Relaxed structures: amorphous C80H10Si10 at 3.136 g/cm³

A learned potential made each cell by melting and quenching, and DFT then relaxed it at 0 K.

A cell of the glass, at a fixed density (C85H10Si11), relaxed in r2SCAN+rVV10:
106
Lattice="8.9191 0 0 0 8.9191 0 0 0 8.9191" pbc="T T T"
Si 7.144 7.427 0.023
C 3.684 2.83 0.091
Si 8.588 5.617 0.086
C 5.016 4.65 0.277
C 3.369 0.478 0.535
C 7.49 3.009 0.529
C 3.691 4.119 0.476
C 1.539 2.054 0.744
C 2.157 6.009 0.793
C 3.007 1.856 0.943
C 1.33 3.638 0.982
C 3.207 7.075 1.039
C 2.609 8.408 0.975
C 7.869 4.275 1.155
C 8.193 0.8 1.322
C 2.58 4.596 1.317
H 6.12 0.234 1.411
C 5.838 1.275 1.351
C 5.501 5.221 1.426
C 0.755 6.341 1.537
C 7.187 1.959 1.578
C 1.385 8.704 1.575
C 0.796 1.149 1.674
C 7.123 7.394 1.916
C 0.51 7.762 1.933
C 6.793 4.802 2.046
C 0.207 3.996 2.061
H 6.098 7.75 2.058
H 4.294 0.238 2.221
C 3.902 6.981 2.333
C 8.092 8.476 2.292
C 3.527 2.128 2.38
H 3.892 3.144 2.376
C 4.881 6.03 2.407
C 4.749 1.194 2.455
C 0.558 5.36 2.727
C 7.149 6.078 2.78
H 5.438 3.386 2.93
C 7.352 2.505 2.978
C 0.928 1.718 3.115
C 6.448 3.722 3.121
Si 2.353 5.017 3.103
C 8.871 2.902 3.183
C 2.465 2.127 3.532
C 5.85 6.275 3.496
C 7.919 0.225 3.739
C 8.299 5.764 3.704
C 5.426 0.924 3.778
C 6.898 1.416 3.945
C 3.65 7.537 3.855
C 0.416 0.664 4.122
Si 5.53 7.966 4.1
C 2.534 3.566 4.184
C 1.319 8.417 4.206
C 3.113 6.173 4.366
C 2.728 8.622 4.425
C 0.006 3.416 4.624
C 6.552 4.253 4.568
C 2.955 1.186 4.655
C 7.999 4.594 4.691
C 5.709 5.532 4.741
C 8.345 6.918 4.716
C 0.847 7.245 4.72
C 7.423 8.127 4.706
C 3.857 3.849 4.823
C 4.474 1.435 4.939
C 4.194 5.298 5.057
C 4.724 2.876 5.15
C 1.435 3.821 5.243
C 1.846 6.351 5.229
C 6.986 1.95 5.425
C 6.094 3.195 5.549
C 0.45 1.16 5.577
C 8.404 2.37 5.661
C 1.978 1.524 5.886
C 1.34 5.207 5.98
H 4.803 8.518 6.017
C 4.94 0.693 6.191
Si 6.925 6.621 6.166
C 7.414 8.588 6.175
C 1.858 2.942 6.347
Si 2.487 7.878 6.369
H 0.467 8.081 6.385
C 8.845 0.089 6.55
C 6.507 0.863 6.479
Si 8.439 4.973 6.459
H 2.82 3.294 6.717
Si 4.199 5.681 6.932
C 8.419 3.106 7.007
C 2.467 0.843 7.125
C 4.004 1.054 7.334
C 0.896 2.934 7.525
Si 5.58 3.825 7.491
H 1.603 7.074 7.565
Si 2.08 5.463 7.813
C 0.243 0.387 8.004
C 6.832 1.246 8.005
C 4.615 2.318 8.046
C 7.429 2.645 8.103
C 1.25 1.569 8.177
H 0.832 8.458 8.352
C 4.475 0.219 8.527
C 1.08 4.09 8.484
Si 4.81 7.245 8.55
C 7.876 0.325 8.771
C 5.529 1.282 8.799

A cell of the glass, at a fixed density (C89H12Si11), relaxed in r2SCAN+rVV10:
112
Lattice="9.0288 0 0 0 9.0288 0 0 0 9.0288" pbc="T T T"
C 4.226 1.608 0.092
C 5.591 2.126 0.095
C 7.671 4.062 0.056
C 6.729 5.234 0.157
C 6.366 8.025 0.266
C 4.992 7.561 0.404
Si 4.804 4.848 0.455
Si 2.381 4.711 0.718
C 1.49 6.422 0.729
H 4.34 8.387 0.689
C 1.077 2.127 0.859
C 8.603 8.168 0.903
C 0.411 5.52 0.975
H 8.116 2.294 1.07
H 2.252 8.316 1.117
H 2.07 2 1.242
C 7.332 7.552 1.219
C 7.519 3.164 1.27
C 6.137 2.592 1.411
C 7.149 6.033 1.386
C 3.785 1.293 1.546
C 4.734 6.488 1.456
H 2.943 0.619 1.605
C 1.704 7.537 1.69
H 0.507 2.167 1.773
C 5.139 3.648 1.891
C 8.416 5.422 2.022
C 0.428 8.182 2.024
H 0.685 0.184 2.249
C 6.11 1.308 2.227
C 5.946 6.06 2.294
C 4.896 0.786 2.422
C 8.025 3.965 2.448
H 8.162 0.923 2.545
Si 3.586 2.879 2.504
C 2.476 4.387 2.472
C 3.831 6.813 2.638
C 7.198 8.038 2.691
C 7.204 0.53 2.873
C 5.649 4.715 2.912
C 2.476 7.455 2.905
C 0.122 3.392 3.244
C 3.319 5.469 3.23
C 8.663 7.61 3.173
C 8.689 6.092 3.319
C 6.106 7.122 3.357
C 1.358 4.189 3.467
C 6.94 4.267 3.509
C 2.362 8.768 3.621
C 4.706 0.032 3.732
C 4.685 7.526 3.692
C 4.478 4.783 3.868
C 2.195 6.301 3.918
C 0.901 5.557 3.997
C 3.386 0.38 4.17
C 7.558 5.504 4.183
C 1.173 0.192 4.261
C 8.936 2.613 4.308
C 0.08 8.412 4.331
C 7.129 0.69 4.363
C 3.214 2.763 4.365
C 6.701 3.107 4.419
C 4.375 3.611 4.583
C 6.634 6.541 4.596
C 2.04 3.586 4.693
C 7.666 2.062 4.781
C 5.705 0.422 4.858
C 5.512 2.881 4.948
C 3.042 1.447 5.113
H 5.849 5.999 5.123
C 4.057 7.162 5.082
C 7.996 8.731 5.171
C 1.546 1.236 5.304
C 1.007 2.656 5.262
C 2.693 6.659 5.25
C 8.102 5.053 5.393
C 0.369 5.27 5.381
C 7.128 7.547 5.589
C 5.297 1.651 5.715
C 5.877 8.339 5.974
Si 2.707 4.897 6.065
H 7.478 4.621 6.159
C 4.72 7.487 6.191
Si 1.421 7.7 6.24
C 3.91 1.514 6.32
C 7.735 1.739 6.287
C 8.491 0.429 6.454
C 1.034 0.551 6.52
C 0.676 3.24 6.629
C 0.962 4.73 6.602
C 6.305 1.51 6.823
Si 8.402 6.873 6.834
C 8.325 2.836 7.029
Si 4.834 4.537 7.036
C 5.896 0.115 7.235
Si 4.031 0.256 7.731
C 1.326 1.305 7.739
C 1.638 2.747 7.685
Si 3.506 2.78 7.681
C 0.25 5.397 7.708
C 8.182 8.633 7.693
Si 4.302 6.71 7.824
C 6.299 2.372 8.005
C 7.47 3.166 7.993
H 0.972 6.104 8.06
C 6.798 8.573 8.161
H 6.819 5.843 8.28
Si 2.283 7.422 8.271
C 0.833 0.978 8.935
C 0.063 4.546 8.924
C 8.952 8.91 8.895
C 1.189 3.417 9.011

A cell of the glass, at a fixed density (C86H10Si11), relaxed in r2SCAN+rVV10:
107
Lattice="8.9457 0 0 0 8.9457 0 0 0 8.9457" pbc="T T T"
C 3.99 1.742 0.132
C 1.896 2.997 0.268
C 7.855 7.822 0.339
C 4.871 2.996 0.398
H 3.583 5.192 0.354
C 1.579 0.667 0.515
C 6.323 7.862 0.62
C 0.504 5.12 0.74
C 1.649 6.171 0.657
C 0.123 0.981 0.949
C 2.599 1.837 0.855
C 3.644 8.235 0.85
C 6.077 0.315 0.978
C 4.565 0.592 1.017
H 8.898 2.048 0.989
C 1.17 3.744 1.088
C 5.881 5.537 1.145
C 1.248 7.364 1.146
C 2.169 8.461 1.255
C 5.861 6.856 1.583
C 8.725 7.715 1.609
C 5.041 3.379 1.842
H 4.046 3.788 1.992
C 8.49 0.244 2.131
C 8.566 5.313 2.062
C 5.903 4.538 2.187
C 6.96 0.516 2.305
Si 4.222 7.385 2.365
C 4.381 1.1 2.476
C 2.937 1.646 2.453
C 7.417 4.348 2.534
C 6.755 1.913 2.619
C 1.235 3.29 2.578
C 8.26 6.694 2.583
C 5.336 2.211 2.776
C 7.728 2.901 2.851
H 3.251 3.706 3.056
Si 1.108 4.966 3.134
Si 1.913 0.231 3.152
C 2.561 2.889 3.2
C 0.138 2.451 3.277
Si 6.579 6.878 3.26
C 0.176 0.833 3.352
C 4.789 8.866 3.42
Si 3.091 5.857 3.472
H 1.363 7.474 3.521
C 6.347 8.674 3.535
Si 5.189 5.171 3.936
C 7.374 4.027 3.99
C 5.688 2.34 4.286
Si 0.115 6.872 4.259
C 6.066 3.691 4.703
C 8.559 0.461 4.76
C 0.244 2.871 4.763
H 7.408 6.394 4.785
C 6.943 0.211 4.864
C 0.605 5.241 4.87
C 2.253 0.137 5.012
C 8.425 4.183 5.05
Si 2.052 3.079 5.066
Si 4.024 8.759 5.102
C 6.374 1.494 5.152
C 0.201 1.615 5.548
C 0.067 8.136 5.515
Si 2.297 6.21 5.601
C 1.793 1.384 5.73
H 4.071 2.48 5.705
C 1.537 7.979 5.777
C 4.853 6.056 5.945
C 3.943 7.16 5.919
Si 6.656 6.278 6.145
C 6.368 3.537 6.212
C 6.761 8.274 6.189
C 7.557 4.463 6.306
C 6.839 2.01 6.492
C 3.939 2.809 6.749
C 4.354 5.046 6.687
C 8.448 1.811 6.837
C 2.594 3.699 6.826
C 8.19 8.17 6.782
C 4.244 0.257 6.895
C 5.066 3.78 7.01
C 2.945 5.15 7.143
C 2.113 1.481 7.238
C 3.453 7.933 7.235
C 5.651 8.783 7.248
C 1.94 8.073 7.251
C 3.671 1.524 7.531
C 0.155 3.012 7.473
C 8.787 0.442 7.568
C 6.3 1.126 7.624
C 8.283 4.216 7.639
H 0.81 5.659 7.624
C 1.639 2.869 7.708
H 1.496 7.236 7.764
C 1.395 0.385 7.904
C 6.473 6.335 7.93
C 8.882 5.46 8.243
C 7.954 6.786 8.161
H 7.472 3.909 8.348
C 5.578 7.55 8.293
C 5.358 3.895 8.449
C 3.939 7.346 8.541
C 3.006 5.925 8.735
C 6.014 5.165 8.787
C 8.164 0.425 8.875
C 6.837 1.056 8.876

A cell of the glass, at a fixed density (C87H12Si10), relaxed in r2SCAN+rVV10:
109
Lattice="8.9145 0 0 0 8.9145 0 0 0 8.9145" pbc="T T T"
C 2.218 3.395 0.022
C 6.997 7.297 0.12
C 2.686 0.964 0.339
Si 4.833 2.805 0.323
C 0.71 3.264 0.335
C 2.663 4.809 0.303
C 1.227 0.991 0.64
C 0.368 6.016 0.568
C 3.286 7.394 0.604
C 7.351 1.07 0.748
C 3.116 2.35 0.764
C 4.704 6.872 0.838
C 0.564 8.56 0.85
H 6.269 0.946 0.864
H 4.474 0.196 0.992
Si 4.312 4.986 1.038
C 1.664 5.483 1.145
C 3.417 8.83 1.088
H 6.721 5.228 1.295
Si 6.359 3.813 1.522
C 7.484 7.5 1.502
C 8.128 8.903 1.465
C 2.299 6.743 1.61
C 0.576 3.13 1.831
C 8.747 6.663 1.839
C 1.118 7.692 1.935
C 1.336 1.835 2.074
Si 7.826 2.311 2.163
C 5.14 7.301 2.187
C 2.821 2.32 2.337
C 1.397 4.367 2.368
C 6.422 7.399 2.5
C 3.17 8.806 2.64
C 2.715 3.836 2.659
C 3.656 4.903 2.8
H 7.935 4.969 2.843
C 8.303 0.611 2.871
C 3.073 6.368 2.883
C 8.59 5.826 3.043
C 1.654 8.573 3.04
C 3.519 1.23 3.11
C 0.835 0.966 3.197
C 4.037 7.538 3.158
H 5.496 1.115 3.432
Si 5.173 4.076 3.385
C 0.971 5.271 3.551
H 6.724 2.097 3.737
C 2.057 6.303 3.923
C 6.858 7.464 3.872
C 7.808 8.752 4.045
C 4.612 1.305 4.087
C 8.057 6.584 4.159
C 1.472 7.733 4.227
H 1.891 2.296 4.374
C 0.914 1.87 4.468
C 8.896 7.755 4.548
C 4.731 2.697 4.62
C 4.497 7.667 4.628
H 2.682 3.349 4.738
C 7.059 2.214 4.764
C 0.713 4.707 4.905
C 5.838 6.972 4.888
Si 8.619 3.176 4.993
C 4.852 0.163 5.121
Si 5.929 5.025 5.147
C 7.413 0.75 5.221
C 2.806 5.899 5.217
C 3.585 3.379 5.324
C 3.925 4.858 5.426
C 5.952 2.874 5.469
C 2.169 8.138 5.502
C 3.388 7.279 5.62
Si 8.02 5.509 5.706
C 6.208 0.138 5.883
C 1.667 5.169 5.851
C 2.158 0.646 5.956
C 0.888 1.327 5.961
C 8.81 7.962 6.011
C 8.559 0.499 6.182
C 6.311 7.515 6.242
C 3.204 1.248 6.515
C 1.214 7.69 6.51
C 4.3 0.326 6.591
C 3.367 2.736 6.723
C 7.751 7.152 6.688
C 8.459 3.198 6.825
C 5.897 2.418 6.906
C 3.945 7.663 6.998
C 5.631 0.88 7.061
C 0.84 2.386 7.133
Si 4.56 5.059 7.142
H 8.239 0.588 7.204
C 1.781 4.789 7.176
C 5.29 7.01 7.298
C 2.095 3.28 7.404
C 7.317 2.556 7.532
C 4.692 3.166 7.473
C 1.528 7.494 7.761
C 2.872 5.523 7.929
H 5.951 0.517 8.029
C 2.906 7.123 8.074
C 7.978 7.36 8.097
H 2.861 0.814 8.193
Si 8.768 4.639 8.25
H 7.271 4.816 8.278
C 7.856 1.773 8.534
C 0.438 1.928 8.583
C 5.661 7.153 8.697
C 0.424 7.416 8.683

A cell of the glass, at a fixed density (C85H10Si11), relaxed in r2SCAN+rVV10:
106
Lattice="8.9191 0 0 0 8.9191 0 0 0 8.9191" pbc="T T T"
C 3.042 7.991 0.048
Si 3.334 3.659 0.148
C 7.816 7.94 0.07
C 2.822 5.433 0.204
C 0.627 3.619 0.296
Si 6.531 4.829 0.342
C 6.897 1.19 0.382
C 1.324 5.958 0.454
C 8.384 1.503 0.616
C 4.69 2.392 0.695
C 1.875 2.834 0.717
C 2.221 0.05 0.858
C 8.095 5.58 0.915
C 8.554 2.853 1.033
C 0.502 4.895 1.029
C 4.322 0.904 1.057
C 0.903 8.438 1.16
Si 3.393 6.674 1.316
C 5.778 7.732 1.374
C 7.355 7.759 1.517
C 0.993 7.022 1.624
C 5.366 0.227 1.907
C 3.07 0.666 1.907
C 6.603 0.987 1.862
C 5.649 5.204 1.864
C 8.254 6.656 1.941
C 0.039 0.467 2.001
C 5.048 6.609 2.124
Si 5.141 3.456 2.221
H 3.473 4.505 2.162
C 8.549 3.296 2.303
Si 2.054 2.1 2.414
C 7.598 8.912 2.4
C 0.51 4.442 2.485
H 6.561 5.209 2.466
C 2.115 6.697 2.612
C 6.452 2.214 2.718
C 0.705 1.104 3.215
Si 2.443 4.821 3.216
C 3.425 0.053 3.256
C 4.926 0.345 3.331
C 7.704 2.76 3.345
C 8.308 6.385 3.342
C 0.056 5.212 3.603
C 2.746 7.606 3.647
C 4.382 2.935 3.737
C 2.879 2.975 3.737
C 5.136 6.897 3.675
C 5.423 1.746 3.777
C 7.289 8.548 3.904
H 6.755 4.624 3.989
C 8.588 1.766 4.096
H 5.767 6.115 4.084
C 5.743 8.241 4.106
C 7.96 7.294 4.302
C 7.316 3.788 4.407
C 3.798 6.863 4.475
Si 2.053 0.099 4.578
H 2.508 2.709 4.708
C 3.349 5.439 4.717
C 7.635 0.819 4.834
C 8.668 4.523 4.828
C 6.296 1.667 5.107
Si 4.747 4.092 5.156
H 2.44 5.48 5.341
Si 0.452 2.865 5.353
C 6.495 3.109 5.493
C 5.232 8.549 5.471
C 8.419 6.973 5.602
C 4.154 7.673 5.79
C 5.356 0.923 5.921
H 1.689 2.295 5.921
C 5.686 5.453 5.981
C 8.418 5.502 5.989
C 8.402 0.438 6.111
C 8.878 8 6.385
C 4.081 2.982 6.458
H 1.467 5.266 6.549
C 3.034 8.467 6.494
C 7.008 5.188 6.615
C 4.399 1.625 6.674
C 4.885 6.453 6.686
C 8.429 2.898 6.933
C 7.056 3.57 6.855
C 8.576 1.409 7.083
C 0.512 5.196 7.099
C 3.426 3.823 7.284
H 6.79 0.145 7.416
C 3.548 0.72 7.426
H 1.508 3.418 7.378
Si 3.212 5.721 7.369
C 2.372 7.579 7.501
C 0.843 7.645 7.596
C 0.509 3.758 7.699
C 6.861 6.093 7.795
C 5.705 6.879 7.795
C 6.296 3.45 8.134
C 0.489 6.29 8.093
C 0.255 1.013 8.345
Si 2.057 1.387 8.525
C 6.745 8.825 8.461
C 8.016 6.487 8.601
C 5.501 8.031 8.727
C 0.253 8.487 8.716
C 4.207 8.882 8.672
C 5.955 2.33 8.865

A cell of the glass, at a fixed density (C85H10Si11), relaxed in r2SCAN+rVV10:
106
Lattice="8.9191 0 0 0 8.9191 0 0 0 8.9191" pbc="T T T"
C 1.241 1.624 0.194
C 7.492 4.45 0.181
C 3.609 2.299 0.34
C 7.851 7.215 0.259
C 3.123 4.985 0.399
C 3.035 8.758 0.443
C 2.488 6.376 0.559
C 1.554 0.189 0.707
C 8.795 2.131 0.664
C 4.771 3.361 0.693
C 3.92 0.933 0.818
H 6.43 2.178 0.824
C 1.903 4.081 0.793
C 2.223 2.563 0.961
C 5.498 5.709 1.007
C 4.962 7.135 1.036
C 3.478 7.431 1.017
C 7.874 0.958 1.081
C 4.337 4.693 1.346
C 7.479 6.932 1.549
C 5.897 2.754 1.563
C 7.531 4.626 1.621
C 4.805 0.673 1.774
C 1.613 6.207 1.807
H 8.56 4.848 1.931
C 6.686 5.766 1.982
C 1.614 4.761 2.106
C 1.178 8.778 2.131
C 8.549 0.039 2.18
C 5.23 8.245 2.151
C 6.944 3.492 2.336
C 4.149 7.297 2.341
C 2.001 2.145 2.485
Si 8.766 2.752 2.54
C 7.844 1.218 2.607
C 5.373 1.739 2.573
C 1.39 7.317 2.582
C 7.753 7.812 2.686
C 4.074 4.81 2.897
C 1.885 0.818 3.014
C 2.63 4.419 3.151
C 6.357 8.382 3.189
C 6.584 1.008 3.333
C 2.766 2.932 3.441
C 4.269 6.261 3.368
C 4.318 2.447 3.604
C 6.642 5.464 3.563
C 6.408 3.932 3.691
C 4.926 3.82 3.906
C 8.427 7.064 3.905
C 8.037 5.696 4.032
C 0.948 7.28 3.961
H 3.461 6.479 4.079
C 5.542 6.307 4.239
C 2.166 0.471 4.347
C 8.697 3.348 4.408
C 0.048 4.773 4.422
C 6.029 7.725 4.52
Si 1.883 5.15 4.716
C 6.748 1.489 4.772
C 4.24 1.594 4.793
C 7.212 3.091 4.81
H 0.667 1.609 4.914
C 2.356 2.78 4.916
C 1.253 8.384 4.895
C 0.834 2.621 5.202
H 4.113 8.288 5.228
C 2.854 1.421 5.328
C 5.385 1.087 5.425
C 4.636 4.199 5.4
C 5.07 5.656 5.505
C 5.16 8.462 5.503
Si 7.586 7.537 5.587
C 7.719 0.768 5.662
C 3.107 3.925 5.675
C 0.054 8.879 5.743
H 4.274 6.276 5.906
Si 2.063 7.01 5.937
H 5.895 5.688 6.206
C 7.102 3.575 6.277
H 7.508 4.598 6.274
C 0.672 2.723 6.695
C 5.611 3.565 6.654
C 2.646 1.175 6.917
C 7.806 1.187 7.114
C 0.213 0.379 7.2
Si 5.198 1.917 7.164
C 8.134 2.745 7.18
C 2.941 3.696 7.151
Si 0.677 5.613 7.248
C 1.466 3.831 7.313
Si 5.313 7.943 7.347
C 1.243 1.467 7.444
H 3.745 5.672 7.403
C 3.466 2.268 7.647
Si 3.097 8.327 7.569
Si 7.005 6.519 7.683
C 3.733 4.731 7.941
C 5.157 4.173 8.089
C 1.777 6.848 8.168
Si 6.598 0.634 8.48
C 8.391 3.29 8.632
C 0.862 4.063 8.585
C 6.176 5.087 8.615
Si 0.436 8.065 8.605
H 8.18 5.253 8.835
